Relaxed structures: P63/m Ca5P3O12F(11-20) on P42/mnm TiO2(110)

1 cell of Ca5P3O12F(11-20) on 6 of TiO2(110), with [0001] along [1-11]; the film is strained by +4.1% and −0.1% in the plane and −1.3% along its normal. The learned potential PET-MAD placed the film on the substrate, for up to three pairs of terminations. DFT then relaxed up to 6 Å on each side of the interface, with the rest of the substrate held and the rest of the film rigid, and the same atoms of each slab alone.

The interface (40 Ca, 8 F, 240 O, 24 P and 72 Ti atoms), relaxed in r2SCAN+rVV10:
384
Lattice="2.9574 6.4877 0 -14.787 6.4877 0 0 0 51.84" pbc="T T F"
O -14.777 6.484 6.65
O -11.819 6.484 6.65
O -8.862 6.484 6.65
O -5.905 6.484 6.65
O -2.947 6.484 6.65
O 0.01 6.484 6.65
Ti -13.29 6.491 7.711
Ti -10.333 6.491 7.711
Ti -7.375 6.491 7.711
Ti -4.418 6.491 7.711
Ti -1.461 6.491 7.711
Ti 1.497 6.491 7.711
O -4.431 2.026 7.777
O -1.474 2.026 7.777
O -7.388 4.46 7.783
O -4.43 4.46 7.783
O -1.473 4.46 7.783
O 1.485 4.46 7.783
O -13.303 8.514 7.777
O -10.346 8.514 7.777
O -7.389 8.514 7.777
O -4.431 8.514 7.777
O -10.345 10.948 7.783
O -7.388 10.948 7.783
Ti -5.911 3.245 8.105
Ti -2.954 3.245 8.105
Ti 0.004 3.245 8.105
Ti -11.826 9.732 8.105
Ti -8.869 9.732 8.105
Ti -5.911 9.732 8.105
O 0 0.003 9.188
O -11.829 6.491 9.188
O -8.872 6.491 9.188
O -5.915 6.491 9.188
O -2.957 6.491 9.188
O 0 6.491 9.188
O -5.915 3.242 9.902
O -2.957 3.242 9.902
O 0 3.242 9.902
O -11.83 9.73 9.902
O -8.872 9.73 9.902
O -5.915 9.73 9.902
Ti -14.775 6.487 11.04
Ti -11.818 6.487 11.04
Ti -8.86 6.487 11.04
Ti -5.903 6.487 11.04
Ti -2.946 6.487 11.04
Ti 0.012 6.487 11.04
O -1.479 1.298 11.149
O -10.352 5.187 11.149
O -7.394 5.187 11.149
O -4.437 5.187 11.149
O -1.48 5.187 11.149
O 1.478 5.187 11.149
O -13.309 7.786 11.149
O -10.351 7.786 11.149
O -7.394 7.786 11.149
O -4.436 7.786 11.149
O -1.479 7.786 11.149
O -10.352 11.675 11.149
Ti -4.437 3.243 11.261
Ti -1.479 3.243 11.261
Ti 1.478 3.243 11.261
Ti -10.351 9.731 11.261
Ti -7.394 9.731 11.261
Ti -4.437 9.731 11.261
O -5.915 3.244 12.436
O -2.957 3.244 12.436
O 0 3.244 12.436
O -11.83 9.732 12.436
O -8.872 9.732 12.436
O -5.915 9.732 12.436
O 0 0 13.141
O -11.83 6.488 13.141
O -8.872 6.488 13.141
O -5.915 6.488 13.141
O -2.957 6.488 13.141
O 0 6.488 13.141
O -4.436 1.974 14.41
O -1.479 1.974 14.41
Ti -5.915 3.244 14.41
Ti -2.957 3.244 14.41
Ti 0 3.244 14.41
O -7.394 4.514 14.41
O -4.436 4.514 14.41
O -1.479 4.514 14.41
O 1.479 4.514 14.41
Ti -13.308 6.488 14.41
Ti -10.351 6.488 14.41
Ti -7.394 6.488 14.41
Ti -4.436 6.488 14.41
Ti -1.479 6.488 14.41
Ti 1.479 6.488 14.41
O -13.308 8.462 14.41
O -10.351 8.462 14.41
O -7.394 8.462 14.41
O -4.436 8.462 14.41
Ti -11.83 9.732 14.41
Ti -8.872 9.732 14.41
Ti -5.915 9.732 14.41
O -10.351 11.001 14.41
O -7.393 11.001 14.41
O 0 0 15.68
O -11.83 6.488 15.68
O -8.872 6.488 15.68
O -5.915 6.488 15.68
O -2.957 6.488 15.68
O 0 6.488 15.68
O -5.915 3.244 16.384
O -2.957 3.244 16.384
O 0 3.244 16.384
O -11.83 9.732 16.384
O -8.872 9.732 16.384
O -5.915 9.732 16.384
Ti 0 0 17.654
O -1.479 1.27 17.654
Ti -7.394 3.244 17.654
Ti -4.436 3.244 17.654
Ti -1.479 3.244 17.654
Ti 1.479 3.244 17.654
O -10.351 5.218 17.654
O -7.393 5.218 17.654
O -4.436 5.218 17.654
O -1.479 5.218 17.654
O 1.479 5.218 17.654
Ti -11.83 6.488 17.654
Ti -8.872 6.488 17.654
Ti -5.915 6.488 17.654
Ti -2.957 6.488 17.654
Ti 0 6.488 17.654
O -13.308 7.758 17.654
O -10.351 7.758 17.654
O -7.393 7.758 17.654
O -4.436 7.758 17.654
O -1.479 7.758 17.654
Ti -10.351 9.732 17.654
Ti -7.393 9.732 17.654
O -10.351 11.706 17.654
O -5.915 3.244 18.924
O -2.957 3.244 18.924
O 0 3.244 18.924
O -11.83 9.732 18.924
O -8.872 9.732 18.924
O -5.915 9.732 18.924
O 0 0 19.628
O -11.83 6.488 19.628
O -8.872 6.488 19.628
O -5.915 6.488 19.628
O -2.957 6.488 19.628
O 0 6.488 19.628
Ti -7.386 6.482 20.739
Ti 1.468 6.494 20.726
O -4.445 1.959 20.881
O -1.479 1.959 20.866
Ti -2.969 3.21 20.924
Ti 0.026 3.24 20.911
O -10.348 4.54 20.913
O -7.39 4.535 20.892
O -4.448 4.527 20.895
O -1.469 4.531 20.914
O 1.477 4.531 20.903
Ti -13.251 6.481 20.878
Ti -10.391 6.467 20.922
Ti -4.368 6.494 20.903
Ti -1.551 6.458 20.923
O -13.297 8.44 20.881
O -10.341 8.441 20.926
O -7.387 8.448 20.913
O -4.447 8.449 20.901
O -10.354 11.022 20.919
Ti -5.899 3.257 20.988
Ti -11.821 9.733 21.02
Ti -8.868 9.71 20.998
Ti -5.9 9.728 20.952
O -0.01 0.021 22.134
O -11.832 6.492 22.231
O -8.859 6.473 22.198
O -5.923 6.484 22.155
O -2.969 6.489 22.174
O 0.02 6.538 22.152
O -3.012 3.195 22.815
O 0.033 3.169 22.816
O -5.924 3.23 22.885
O -11.85 9.727 22.89
O -8.865 9.736 22.879
O -5.869 9.764 22.866
Ti -5.883 6.537 23.93
Ti -0.012 6.492 23.933
Ti 2.949 6.468 23.9
Ti -1.46 3.205 24.018
Ti -8.846 6.534 23.994
O -1.444 5.22 24.062
O -4.496 5.235 24.233
O -7.366 7.772 24.188
Ti -4.45 9.663 24.246
O -10.404 11.733 24.227
O -1.473 1.211 24.289
Ti -4.449 3.205 24.324
O -10.305 5.287 24.304
O 1.473 5.255 24.258
Ti -11.831 6.486 24.3
O -13.363 7.701 24.336
O -10.324 7.724 24.319
O -4.417 7.703 24.328
O -1.467 7.681 24.343
Ti -10.334 9.744 24.321
Ti -7.377 9.742 24.295
O -7.345 5.328 24.44
Ti -2.933 6.352 24.438
Ti -13.301 9.738 24.356
O -2.917 3.253 25.308
O -0.113 3.313 25.301
O -11.809 9.656 25.402
O -5.886 9.794 25.382
O -8.838 9.855 25.425
O -5.921 3.281 25.463
O -2.803 6.026 26.246
F -11.997 6.275 26.249
Ca -6.87 5.027 26.869
O -7.813 7.029 27.044
Ca -1.58 3.145 27.156
O 2.037 4.659 27.455
O -4.964 6.144 27.515
P -3.496 5.781 27.643
O 0.713 2.419 27.667
Ca -7.87 11.183 27.697
Ca -14.286 6.545 27.76
O -8.662 4.057 28.042
O -3.338 4.313 28.095
O -2.653 1.416 28.171
P 1.041 3.83 28.251
P -8.476 7.579 28.3
O -8.694 9.116 28.293
O -0.316 4.538 28.424
O -9.871 6.923 28.479
O -2.737 6.637 28.653
Ca -11.064 8.982 28.783
Ca -5.001 2.324 28.942
O -10.302 11.359 28.949
O -6.429 4.326 29.097
P -7.818 3.611 29.243
O -4.512 8.616 29.288
O -12.579 7.188 29.467
O -0.779 0.429 29.618
P -2.148 1.167 29.597
O -7.65 7.292 29.605
O -13.107 10.033 29.649
Ca -5.436 6.538 29.904
P -12.586 5.751 30.033
Ca -1.733 5.004 30.134
O -1.944 2.524 30.321
O -11.19 5.147 30.26
O -0.217 6.835 30.405
O -8.546 4.015 30.542
O -10.103 8.592 30.862
Ca 0.624 1.907 31.082
Ca -9.252 6.234 31.111
F -5.038 2.491 31.154
F -3.687 5.624 31.157
Ca -7.746 9.435 31.155
Ca 2.052 5.129 31.289
O -10.441 12.296 31.34
O -0.035 4.123 31.883
O -6.633 5.656 31.909
O -5.643 7.951 31.91
O -12.186 9.435 32.118
Ca -6.933 3.244 32.199
P -10.768 8.838 32.237
Ca -3.284 1.661 32.355
O -1.139 0.723 32.475
P -6.536 6.97 32.7
O -10.099 4.646 32.785
O -7.948 7.605 32.752
O -10.866 7.505 33.005
O -9.852 9.8 33.017
O -2.223 3.72 33.11
P -0.889 4.494 33.111
O -1.205 6.004 33.095
Ca -3.677 5.717 33.411
Ca -12.393 5.656 33.487
P -0.395 0.391 33.786
O -13.849 7.653 33.787
O -11.908 11.857 33.804
O -5.203 3.865 33.89
O -3.261 8.058 33.884
O -8.121 3.769 34.146
O -5.971 6.723 34.112
P -9.534 4.401 34.197
O -0.145 4.161 34.422
Ca -12.786 9.709 34.543
P -5.301 2.534 34.661
Ca -9.135 8.125 34.698
O -3.904 1.905 34.85
O -1.255 0.784 35.003
O -9.454 5.735 34.964
O -7.492 9.922 34.974
O -2.696 5.29 35.484
Ca -6.789 5.137 35.748
Ca -5.329 8.396 35.746
F -11.002 8.929 35.74
Ca -1.889 2.993 35.754
F -12.464 5.68 35.757
Ca -0.389 6.221 35.751
O -5.98 2.841 36.014
O 0.776 2.393 36.534
O 1.774 4.693 36.525
O -7.422 7.344 36.495
O -4.773 6.221 36.65
P -3.375 5.594 36.837
Ca -14.327 6.488 36.799
Ca -10.678 4.905 36.955
O -8.533 3.967 37.075
P 0.857 3.727 37.301
O -2.706 1.402 37.386
O -0.554 4.361 37.353
O -3.473 4.261 37.605
O -2.459 6.556 37.618
O -9.617 6.964 37.71
P -8.283 7.737 37.712
O -8.598 9.248 37.696
Ca -11.071 8.961 38.012
Ca -5 2.412 38.087
P -7.789 3.635 38.387
O -6.455 4.409 38.387
O -4.514 8.613 38.404
O -12.596 7.109 38.49
O -10.655 11.302 38.485
O -0.728 0.525 38.746
O 1.423 3.48 38.713
P -2.14 1.157 38.798
O -7.538 7.404 39.023
Ca -5.392 6.465 39.143
Ca -1.741 4.881 39.298
P -12.695 5.778 39.261
O -11.297 5.149 39.45
O -2.013 2.487 39.576
O -8.625 4.038 39.62
O -0.097 6.693 39.596
O -10.048 8.549 40.009
Ca 0.563 1.888 40.321
F -5.027 2.476 40.339
F -3.541 5.782 40.297
Ca -9.368 6.195 40.348
Ca 2.07 5.171 40.375
Ca -7.744 9.4 40.366
O -13.377 6.079 40.615
O 0.009 4.102 41.157
O -6.276 5.645 41.178
O -5.757 8.081 41.195
O -12.166 9.418 41.155
P -10.761 8.802 41.344
Ca -6.89 3.321 41.432
Ca -3.264 1.769 41.627
O -1.095 0.736 41.803
O -10.307 4.546 41.955
P -6.51 6.96 41.962
O -8.013 7.322 41.958
O -10.9 7.437 42.047
O -9.873 9.715 42.199
O -2.231 3.814 42.287
P -0.854 4.476 42.387
O -1.118 6.008 42.439
Ca -3.893 5.603 42.478
Ca -12.348 5.612 42.62
O -11.837 11.764 42.927
O -5.1 3.694 43.018
P -0.309 0.307 43.085
O -13.75 7.557 43.081
O -3.349 8.011 43.05
O -8.197 4.066 43.227
P -9.703 4.372 43.387
O -5.934 6.794 43.376
Ca -12.731 9.624 43.503
O -0.066 4.155 43.692
Ca -9.31 7.959 43.808
P -5.343 2.45 43.904
O -3.979 1.763 44.077
O -10.012 5.671 44.133
O -7.363 9.609 44.09
O -1.115 0.542 44.353
Ca -5.201 8.652 44.443
Ca -0.179 6.336 44.534
F -11.097 8.915 44.73
O -6.07 2.688 45.218

The strained slab of P63/m Ca5P3O12F(11-20) alone (40 Ca, 8 F, 96 O and 24 P atoms), relaxed in r2SCAN+rVV10:
168
Lattice="2.9574 6.4877 0 -14.787 6.4877 0 0 0 32" pbc="T T F"
O -2.787 5.13 6.527
F -12.407 5.564 7.061
Ca -6.796 5.332 7.194
Ca -1.722 3.262 7.303
O -7.669 7.27 7.422
O -12.622 10.698 7.628
O 0.442 2.305 7.676
O -4.84 6.064 7.734
P -3.406 5.523 7.86
O -8.537 4 8.045
Ca -11.353 12.758 7.952
Ca -10.736 4.873 8.252
O -2.629 1.489 8.364
P 0.968 3.604 8.366
O -0.262 4.528 8.49
O -3.42 4.201 8.728
O -2.594 6.537 8.695
P -8.396 7.735 8.671
O -8.713 9.248 8.651
O -9.741 6.966 8.826
Ca -11.121 8.99 9.114
Ca -4.924 2.19 9.285
O -6.456 4.431 9.304
P -7.797 3.635 9.361
O -4.433 8.655 9.501
O -12.626 7.041 9.553
O -10.697 11.249 9.706
P -2.137 1.184 9.784
O 1.485 3.294 9.808
O 2.083 6.782 9.803
O -7.566 7.45 9.964
Ca -5.332 6.544 10.143
Ca -1.687 4.979 10.311
P -12.717 5.767 10.403
O -1.789 2.489 10.546
O -8.666 4.056 10.571
O -11.316 5.141 10.588
O -0.334 6.984 10.561
O -10.082 8.556 11.133
Ca 0.525 1.898 11.391
Ca 2.126 5.062 11.427
F -3.577 5.768 11.411
Ca -9.261 6.258 11.393
Ca -7.759 9.441 11.429
F -5.024 2.57 11.461
O -13.375 6.125 11.742
O -0.013 4.149 12.135
O -6.625 5.658 12.158
O -5.624 7.958 12.173
O -12.165 9.441 12.33
Ca -6.922 3.247 12.454
P -10.757 8.84 12.492
Ca -3.273 1.664 12.61
O -1.128 0.726 12.73
O -10.088 4.649 13.04
P -6.525 6.973 12.956
O -7.936 7.607 13.007
O -10.855 7.508 13.26
O -9.841 9.803 13.272
O -2.212 3.723 13.365
P -0.878 4.497 13.366
O -1.194 6.007 13.35
Ca -12.382 5.659 13.742
Ca -3.666 5.72 13.666
P -0.384 0.394 14.041
O -13.837 7.655 14.042
O -5.192 3.868 14.145
O -3.25 8.061 14.139
O -11.896 11.86 14.059
O -8.11 3.772 14.401
O -5.959 6.726 14.367
P -9.522 4.404 14.452
O -0.134 4.163 14.678
Ca -12.774 9.712 14.798
P -5.29 2.537 14.916
Ca -9.123 8.128 14.953
O -3.892 1.908 15.105
O -9.443 5.738 15.219
O -7.481 9.925 15.229
O -1.244 0.787 15.258
O -2.684 5.293 15.739
Ca -1.878 2.995 16.009
Ca -6.778 5.14 16.003
F -12.453 5.683 16.012
Ca -0.377 6.224 16.006
Ca -5.318 8.398 16.001
F -10.991 8.932 15.995
O -5.969 2.844 16.269
O 0.787 2.396 16.789
O 1.785 4.696 16.78
O -7.411 7.347 16.75
O -4.762 6.224 16.905
P -3.363 5.597 17.093
Ca -14.316 6.49 17.054
Ca -10.666 4.908 17.21
O -8.521 3.97 17.33
O -2.694 1.405 17.641
P 0.869 3.729 17.556
O -0.543 4.364 17.608
O -3.461 4.264 17.86
O -2.448 6.559 17.873
O -9.605 6.967 17.965
P -8.271 7.74 17.967
O -8.587 9.251 17.951
Ca -4.988 2.415 18.342
Ca -11.06 8.963 18.267
P -7.778 3.638 18.642
O -6.444 4.412 18.642
O -12.585 7.112 18.746
O -4.503 8.616 18.66
O -10.643 11.305 18.74
O -0.717 0.528 19.001
O 1.434 3.483 18.968
P -2.129 1.16 19.053
O -7.527 7.407 19.278
Ca -5.381 6.468 19.398
P -12.684 5.781 19.516
Ca -1.73 4.884 19.553
O -11.286 5.152 19.705
O -2.002 2.49 19.831
O -8.613 4.041 19.875
O -0.086 6.696 19.852
O -10.037 8.552 20.264
Ca 0.574 1.891 20.576
F -5.016 2.479 20.594
Ca 2.081 5.174 20.63
F -3.529 5.785 20.552
Ca -9.357 6.198 20.603
Ca -7.733 9.403 20.621
O -13.366 6.082 20.87
O 0.02 4.105 21.412
O -6.265 5.648 21.433
O -12.155 9.421 21.41
O -5.746 8.084 21.45
P -10.75 8.805 21.599
Ca -6.878 3.324 21.688
Ca -3.253 1.772 21.882
O -1.084 0.739 22.058
O -10.295 4.549 22.21
P -6.499 6.963 22.217
O -8.001 7.325 22.212
O -10.888 7.44 22.302
O -2.22 3.817 22.542
O -9.861 9.717 22.454
P -0.842 4.479 22.642
Ca -3.881 5.606 22.733
O -1.107 6.011 22.694
Ca -12.336 5.615 22.875
O -11.826 11.767 23.182
P -0.298 0.31 23.34
O -5.089 3.696 23.273
O -13.739 7.56 23.336
O -3.338 8.014 23.305
O -8.186 4.069 23.482
P -9.691 4.375 23.642
O -5.923 6.796 23.631
Ca -12.719 9.627 23.758
O -0.055 4.158 23.947
Ca -9.299 7.962 24.063
P -5.332 2.453 24.159
O -3.967 1.766 24.332
O -7.351 9.612 24.346
O -10 5.674 24.389
O -1.103 0.545 24.608
Ca -5.19 8.655 24.698
Ca -0.168 6.339 24.789
F -11.086 8.918 24.985
O -6.058 2.691 25.473
